Relaxed structures: Pm-3m SrTiO3(110) on P-4m2 AlInP2(100) [zincblende (110)]

1 cell of SrTiO3(110) on 1 of AlInP2(100), with [001] along [010]; the film is strained by +3.1% and +2.5% in the plane and −1.5% along its normal. The learned potential PET-MAD placed the film on the substrate, for up to three pairs of terminations. DFT then relaxed up to 6 Å on each side of the interface, with the rest of the substrate held and the rest of the film rigid, and the same atoms of each slab alone.

The strained slab of Pm-3m SrTiO3(110) alone (21 O, 7 Sr and 7 Ti atoms), relaxed in r2SCAN+rVV10:
35
Lattice="3.9996 0 0 0 5.688 0 0 0 32" pbc="T T F"
O 1.829 4.365 6.822
O 3.835 2.587 7.835
Sr 3.822 5.62 7.834
Ti 1.824 2.987 7.879
O 1.837 1.021 8.991
O 1.835 3.93 9.415
O 3.858 5.568 10.549
Ti 1.765 5.662 10.536
Sr 3.815 2.799 10.602
O 1.837 1.387 11.827
O 1.842 4.219 11.983
Ti 1.83 2.79 13.269
O 3.83 2.79 13.269
Sr 3.83 5.634 13.269
O 1.83 1.368 14.628
O 1.83 4.212 14.628
Sr 3.83 2.79 15.987
Ti 1.83 5.634 15.987
O 3.83 5.634 15.987
O 1.83 1.368 17.346
O 1.83 4.212 17.346
Ti 1.83 2.79 18.705
O 3.83 2.79 18.705
Sr 3.83 5.634 18.705
O 1.83 1.368 20.064
O 1.83 4.212 20.064
Ti 1.849 0.015 21.429
Sr 3.837 2.845 21.392
O 3.825 5.617 21.42
O 1.833 4.006 22.609
O 1.829 1.108 22.939
Sr 3.835 0.023 24.126
Ti 1.839 3.079 24.147
O 3.828 2.646 24.205
O 1.833 4.47 25.185

The interface (5 Al, 5 In, 21 O, 10 P, 7 Sr and 7 Ti atoms), relaxed in r2SCAN+rVV10:
55
Lattice="3.9996 0 0 0 5.688 0 0 0 51.84" pbc="T T F"
P 3.997 1.447 6.676
Al 1.998 2.474 7.351
In 0.002 0.021 8.801
P 2 4.163 8.969
P 0.001 1.526 10.888
Al 2.001 2.829 10.946
In 0 0 12.917
P 2 4.138 12.917
P 0 1.55 14.917
Al 2 2.844 14.917
In 0 0 16.917
P 2 4.138 16.917
P 0 1.55 18.917
Al 2 2.844 18.917
In 3.995 0.001 20.916
P 1.996 4.135 20.919
P 3.994 1.567 22.921
Al 1.994 2.872 22.951
In 3.991 5.542 24.741
P 1.993 4.029 24.999
O 3.881 0.92 26.666
Sr 1.821 2.347 27.613
Ti 3.74 5.398 28.017
O 1.885 5.256 28.102
O 3.874 3.538 28.832
O 3.853 0.87 29.402
O 1.89 2.541 30.532
Ti 3.75 2.598 30.471
Sr 1.814 5.493 30.64
O 3.853 4.06 31.755
O 3.86 1.2 31.958
Sr 1.842 2.591 33.232
O 1.842 5.435 33.232
Ti 3.842 5.435 33.232
O 3.842 1.169 34.591
O 3.842 4.013 34.591
O 1.842 2.591 35.95
Ti 3.842 2.591 35.95
Sr 1.842 5.435 35.95
O 3.842 1.169 37.309
O 3.842 4.013 37.309
Sr 1.842 2.591 38.667
O 1.842 5.435 38.667
Ti 3.842 5.435 38.667
O 3.842 1.169 40.026
O 3.842 4.013 40.026
O 1.837 2.574 41.383
Ti 3.861 2.66 41.392
Sr 1.849 5.49 41.355
O 3.845 0.962 42.572
O 3.84 3.752 42.902
Ti 3.851 0.036 44.109
Sr 1.847 2.667 44.089
O 1.841 5.29 44.167
O 3.844 1.426 45.148
